Relaxed structures: Hf3NbAl2C2

In Hf3NbAl2C2, one Al atom in 8 (next to 6 Al, 3 Hf and 3 Nb) was replaced by Zn, Ge or Pb. All runs used one cell of 32 atoms, in which the atoms and the lattice relaxed.

Hf3NbAl2C2 (P3m1), relaxed in r2SCAN+SOC:
{"group": "P3m1", "cell": {"a": 3.213, "c": 14.262}, "sites": [["Al", "1a", 0, 0, 0.3283], ["Al", "1b", "1/3", "2/3", 0.8337], ["C", "1c", "2/3", "1/3", 0.0874], ["C", "1c", "2/3", "1/3", 0.5814], ["Hf", "1a", 0, 0, 0.6697], ["Hf", "1a", 0, 0, 0.9984], ["Hf", "1b", "1/3", "2/3", 0.492], ["Nb", "1b", "1/3", "2/3", 0.173]]}

Hf3NbAl2C2 (P3m1), relaxed in HSE06:
{"group": "P3m1", "cell": {"a": 3.213, "c": 14.278}, "sites": [["Al", "1a", 0, 0, 0.3273], ["Al", "1b", "1/3", "2/3", 0.8338], ["C", "1c", "2/3", "1/3", 0.0884], ["C", "1c", "2/3", "1/3", 0.5811], ["Hf", "1a", 0, 0, 0.6692], ["Hf", "1a", 0, 0, 0.9993], ["Hf", "1b", "1/3", "2/3", 0.4918], ["Nb", "1b", "1/3", "2/3", 0.173]]}

Zn substituting for Al (next to 6 Al, 3 Hf and 3 Nb) in Hf3NbAl2C2 (P3m1), 1 in 8, relaxed in r2SCAN:
{"group": "P3m1", "cell": {"a": 6.442, "c": 14.227}, "sites": [["Al", "1a", 0, 0, 0.8339], ["Al", "3d", 0.3344, 0.1672, 0.3276], ["Al", "3d", 0.5005, 0.0009, 0.8338], ["C", "1c", "2/3", "1/3", 0.0889], ["C", "1c", "2/3", "1/3", 0.5804], ["C", "3d", 0.1665, 0.333, 0.088], ["C", "3d", 0.1666, 0.3333, 0.5809], ["Hf", "1a", 0, 0, 0.4921], ["Hf", "1b", "1/3", "2/3", 0.6697], ["Hf", "1b", "1/3", "2/3", 0.9988], ["Hf", "3d", 0.001, 0.5005, 0.4913], ["Hf", "3d", 0.3336, 0.1668, 0.9988], ["Hf", "3d", 0.3337, 0.1668, 0.6697], ["Nb", "1a", 0, 0, 0.1728], ["Nb", "3d", 0.0012, 0.5006, 0.1726], ["Zn", "1b", "1/3", "2/3", 0.3298]]}

Zn substituting for Al (next to 6 Al, 3 Hf and 3 Nb) in Hf3NbAl2C2 (P3m1), 1 in 8, relaxed in PBEsol:
{"group": "P3m1", "cell": {"a": 6.399, "c": 14.172}, "sites": [["Al", "1a", 0, 0, 0.8338], ["Al", "3d", 0.333, 0.1665, 0.3278], ["Al", "3d", 0.5003, 0.0006, 0.8338], ["C", "1c", "2/3", "1/3", 0.0893], ["C", "1c", "2/3", "1/3", 0.5801], ["C", "3d", 0.1665, 0.3331, 0.0885], ["C", "3d", 0.1667, 0.3334, 0.5807], ["Hf", "1a", 0, 0, 0.4922], ["Hf", "1b", "1/3", "2/3", 0.6693], ["Hf", "1b", "1/3", "2/3", 0.9993], ["Hf", "3d", 0.0009, 0.5005, 0.4912], ["Hf", "3d", 0.3337, 0.1668, 0.9992], ["Hf", "3d", 0.3337, 0.1668, 0.6693], ["Nb", "1a", 0, 0, 0.1725], ["Nb", "3d", 0.001, 0.5005, 0.1725], ["Zn", "1b", "1/3", "2/3", 0.3292]]}

Zn substituting for Al (next to 6 Al, 3 Hf and 3 Nb) in Hf3NbAl2C2 (P3m1), 1 in 8, relaxed in r2SCAN+SOC:
{"group": "P3m1", "cell": {"a": 6.437, "c": 14.22}, "sites": [["Al", "1a", 0, 0, 0.8338], ["Al", "3d", 0.3349, 0.1674, 0.3278], ["Al", "3d", 0.5006, 0.0012, 0.8338], ["C", "1c", "2/3", "1/3", 0.0887], ["C", "1c", "2/3", "1/3", 0.5805], ["C", "3d", 0.1665, 0.333, 0.0879], ["C", "3d", 0.1666, 0.3333, 0.5809], ["Hf", "1a", 0, 0, 0.4921], ["Hf", "1b", "1/3", "2/3", 0.6698], ["Hf", "1b", "1/3", "2/3", 0.9987], ["Hf", "3d", 0.001, 0.5005, 0.4914], ["Hf", "3d", 0.3336, 0.1668, 0.9987], ["Hf", "3d", 0.3336, 0.1668, 0.6698], ["Nb", "1a", 0, 0, 0.1728], ["Nb", "3d", 0.0012, 0.5006, 0.1726], ["Zn", "1b", "1/3", "2/3", 0.3299]]}

Zn substituting for Al (next to 6 Al, 3 Hf and 3 Nb) in Hf3NbAl2C2 (P3m1), 1 in 8, relaxed in HSE06:
{"group": "P3m1", "cell": {"a": 6.439, "c": 14.241}, "sites": [["Al", "1a", 0, 0, 0.834], ["Al", "3d", 0.3349, 0.1674, 0.3267], ["Al", "3d", 0.5007, 0.0014, 0.8339], ["C", "1c", "2/3", "1/3", 0.0894], ["C", "1c", "2/3", "1/3", 0.5806], ["C", "3d", 0.1665, 0.333, 0.0887], ["C", "3d", 0.1666, 0.3332, 0.581], ["Hf", "1a", 0, 0, 0.4922], ["Hf", "1b", "1/3", "2/3", 0.6695], ["Hf", "1b", "1/3", "2/3", 0.9996], ["Hf", "3d", 0.0008, 0.5004, 0.4916], ["Hf", "3d", 0.3335, 0.1668, 0.9995], ["Hf", "3d", 0.3336, 0.1668, 0.6696], ["Nb", "1a", 0, 0, 0.1724], ["Nb", "3d", 0.0009, 0.5004, 0.1719], ["Zn", "1b", "1/3", "2/3", 0.3289]]}

Ge substituting for Al (next to 6 Al, 3 Hf and 3 Nb) in Hf3NbAl2C2 (P3m1), 1 in 8, relaxed in r2SCAN:
{"group": "P3m1", "cell": {"a": 6.432, "c": 14.19}, "sites": [["Al", "1a", 0, 0, 0.8338], ["Al", "3d", 0.326, 0.163, 0.3286], ["Al", "3d", 0.5012, 0.0025, 0.8337], ["C", "1c", "2/3", "1/3", 0.0895], ["C", "1c", "2/3", "1/3", 0.5796], ["C", "3d", 0.1672, 0.3344, 0.0882], ["C", "3d", 0.1672, 0.3344, 0.5801], ["Ge", "1b", "1/3", "2/3", 0.3292], ["Hf", "1a", 0, 0, 0.4915], ["Hf", "1b", "1/3", "2/3", 0.6689], ["Hf", "1b", "1/3", "2/3", 0.9985], ["Hf", "3d", 0.3338, 0.1669, 0.6686], ["Hf", "3d", 0.3339, 0.167, 0.9993], ["Hf", "3d", 0.5001, 0.0003, 0.4896], ["Nb", "1a", 0, 0, 0.1737], ["Nb", "3d", 0.0018, 0.5009, 0.1755]]}

Ge substituting for Al (next to 6 Al, 3 Hf and 3 Nb) in Hf3NbAl2C2 (P3m1), 1 in 8, relaxed in PBEsol:
{"group": "P3m1", "cell": {"a": 6.391, "c": 14.128}, "sites": [["Al", "1a", 0, 0, 0.8338], ["Al", "3d", 0.3265, 0.1632, 0.3284], ["Al", "3d", 0.5005, 0.001, 0.8338], ["C", "1c", "2/3", "1/3", 0.0899], ["C", "1c", "2/3", "1/3", 0.5794], ["C", "3d", 0.1671, 0.3342, 0.5799], ["C", "3d", 0.1671, 0.3342, 0.0886], ["Ge", "1b", "1/3", "2/3", 0.3289], ["Hf", "1a", 0, 0, 0.4914], ["Hf", "1b", "1/3", "2/3", 0.6686], ["Hf", "1b", "1/3", "2/3", 0.999], ["Hf", "3d", 0.3339, 0.1669, 0.6683], ["Hf", "3d", 0.334, 0.167, 0.9997], ["Hf", "3d", 0.5001, 0.0001, 0.4897], ["Nb", "1a", 0, 0, 0.1734], ["Nb", "3d", 0.0019, 0.501, 0.1751]]}

Ge substituting for Al (next to 6 Al, 3 Hf and 3 Nb) in Hf3NbAl2C2 (P3m1), 1 in 8, relaxed in r2SCAN+SOC:
{"group": "P3m1", "cell": {"a": 6.427, "c": 14.183}, "sites": [["Al", "1a", 0, 0, 0.8337], ["Al", "3d", 0.3261, 0.163, 0.3287], ["Al", "3d", 0.5011, 0.0022, 0.8337], ["C", "1c", "2/3", "1/3", 0.0893], ["C", "1c", "2/3", "1/3", 0.5796], ["C", "3d", 0.1672, 0.3343, 0.088], ["C", "3d", 0.1672, 0.3344, 0.5801], ["Ge", "1b", "1/3", "2/3", 0.3293], ["Hf", "1a", 0, 0, 0.4915], ["Hf", "1b", "1/3", "2/3", 0.669], ["Hf", "1b", "1/3", "2/3", 0.9985], ["Hf", "3d", 0.3338, 0.1669, 0.6686], ["Hf", "3d", 0.334, 0.167, 0.9993], ["Hf", "3d", 0.5001, 0.0003, 0.4897], ["Nb", "1a", 0, 0, 0.1736], ["Nb", "3d", 0.0018, 0.5009, 0.1755]]}

Ge substituting for Al (next to 6 Al, 3 Hf and 3 Nb) in Hf3NbAl2C2 (P3m1), 1 in 8, relaxed in HSE06:
{"group": "P3m1", "cell": {"a": 6.427, "c": 14.193}, "sites": [["Al", "1a", 0, 0, 0.8338], ["Al", "3d", 0.3262, 0.1631, 0.3278], ["Al", "3d", 0.5007, 0.0013, 0.8338], ["C", "1c", "2/3", "1/3", 0.0904], ["C", "1c", "2/3", "1/3", 0.5794], ["C", "3d", 0.1671, 0.3342, 0.5799], ["C", "3d", 0.1671, 0.3343, 0.0889], ["Ge", "1b", "1/3", "2/3", 0.3282], ["Hf", "1a", 0, 0, 0.4914], ["Hf", "1b", "1/3", "2/3", 0.6684], ["Hf", "1b", "1/3", "2/3", 0.9993], ["Hf", "3d", 0.3338, 0.1669, 0.6681], ["Hf", "3d", 0.334, 0.167, 0.0001], ["Hf", "3d", 0.5002, 0.0004, 0.4897], ["Nb", "1a", 0, 0, 0.1736], ["Nb", "3d", 0.0021, 0.501, 0.1753]]}

Pb substituting for Al (next to 6 Al, 3 Hf and 3 Nb) in Hf3NbAl2C2 (P3m1), 1 in 8, relaxed in r2SCAN:
{"group": "P3m1", "cell": {"a": 6.449, "c": 14.349}, "sites": [["Al", "1a", 0, 0, 0.8338], ["Al", "3d", 0.0011, 0.5006, 0.8336], ["Al", "3d", 0.3367, 0.1683, 0.3279], ["C", "1c", "2/3", "1/3", 0.0847], ["C", "1c", "2/3", "1/3", 0.5843], ["C", "3d", 0.1665, 0.333, 0.0855], ["C", "3d", 0.1666, 0.3332, 0.5824], ["Hf", "1a", 0, 0, 0.4931], ["Hf", "1b", "1/3", "2/3", 0.6703], ["Hf", "1b", "1/3", "2/3", 0.9972], ["Hf", "3d", 0.3322, 0.1661, 0.671], ["Hf", "3d", 0.3327, 0.1663, 0.997], ["Hf", "3d", 0.5023, 0.0047, 0.4958], ["Nb", "1a", 0, 0, 0.172], ["Nb", "3d", 0.5015, 0.003, 0.17], ["Pb", "1b", "1/3", "2/3", 0.3305]]}

Pb substituting for Al (next to 6 Al, 3 Hf and 3 Nb) in Hf3NbAl2C2 (P3m1), 1 in 8, relaxed in PBEsol:
{"group": "P3m1", "cell": {"a": 6.407, "c": 14.286}, "sites": [["Al", "1a", 0, 0, 0.8338], ["Al", "3d", 0.0009, 0.5005, 0.8337], ["Al", "3d", 0.3349, 0.1675, 0.3278], ["C", "1c", "2/3", "1/3", 0.0851], ["C", "1c", "2/3", "1/3", 0.5842], ["C", "3d", 0.1665, 0.3331, 0.0859], ["C", "3d", 0.1666, 0.3331, 0.5823], ["Hf", "1a", 0, 0, 0.4933], ["Hf", "1b", "1/3", "2/3", 0.67], ["Hf", "1b", "1/3", "2/3", 0.9975], ["Hf", "3d", 0.3323, 0.1661, 0.6708], ["Hf", "3d", 0.3327, 0.1664, 0.9973], ["Hf", "3d", 0.5022, 0.0044, 0.4957], ["Nb", "1a", 0, 0, 0.1715], ["Nb", "3d", 0.5013, 0.0027, 0.1698], ["Pb", "1b", "1/3", "2/3", 0.3302]]}

Pb substituting for Al (next to 6 Al, 3 Hf and 3 Nb) in Hf3NbAl2C2 (P3m1), 1 in 8, relaxed in r2SCAN+SOC:
{"group": "P3m1", "cell": {"a": 6.444, "c": 14.333}, "sites": [["Al", "1a", 0, 0, 0.8337], ["Al", "3d", 0.0007, 0.5003, 0.8336], ["Al", "3d", 0.3363, 0.1681, 0.328], ["C", "1c", "2/3", "1/3", 0.0848], ["C", "1c", "2/3", "1/3", 0.5841], ["C", "3d", 0.1665, 0.333, 0.0854], ["C", "3d", 0.1666, 0.3332, 0.5823], ["Hf", "1a", 0, 0, 0.4931], ["Hf", "1b", "1/3", "2/3", 0.6702], ["Hf", "1b", "1/3", "2/3", 0.9972], ["Hf", "3d", 0.3322, 0.1661, 0.671], ["Hf", "3d", 0.3327, 0.1664, 0.997], ["Hf", "3d", 0.5023, 0.0046, 0.4956], ["Nb", "1a", 0, 0, 0.1721], ["Nb", "3d", 0.5014, 0.0027, 0.1702], ["Pb", "1b", "1/3", "2/3", 0.3306]]}

Pb substituting for Al (next to 6 Al, 3 Hf and 3 Nb) in Hf3NbAl2C2 (P3m1), 1 in 8, relaxed in HSE06:
{"group": "P3m1", "cell": {"a": 6.443, "c": 14.348}, "sites": [["Al", "1a", 0, 0, 0.8338], ["Al", "3d", 0.0007, 0.5003, 0.8337], ["Al", "3d", 0.3349, 0.1675, 0.327], ["C", "1c", "2/3", "1/3", 0.0857], ["C", "1c", "2/3", "1/3", 0.5839], ["C", "3d", 0.1665, 0.3331, 0.0862], ["C", "3d", 0.1666, 0.3332, 0.5822], ["Hf", "1a", 0, 0, 0.4933], ["Hf", "1b", "1/3", "2/3", 0.6698], ["Hf", "1b", "1/3", "2/3", 0.9979], ["Hf", "3d", 0.3323, 0.1662, 0.6705], ["Hf", "3d", 0.3328, 0.1664, 0.9978], ["Hf", "3d", 0.5022, 0.0044, 0.4956], ["Nb", "1a", 0, 0, 0.1717], ["Nb", "3d", 0.5013, 0.0026, 0.1701], ["Pb", "1b", "1/3", "2/3", 0.3297]]}
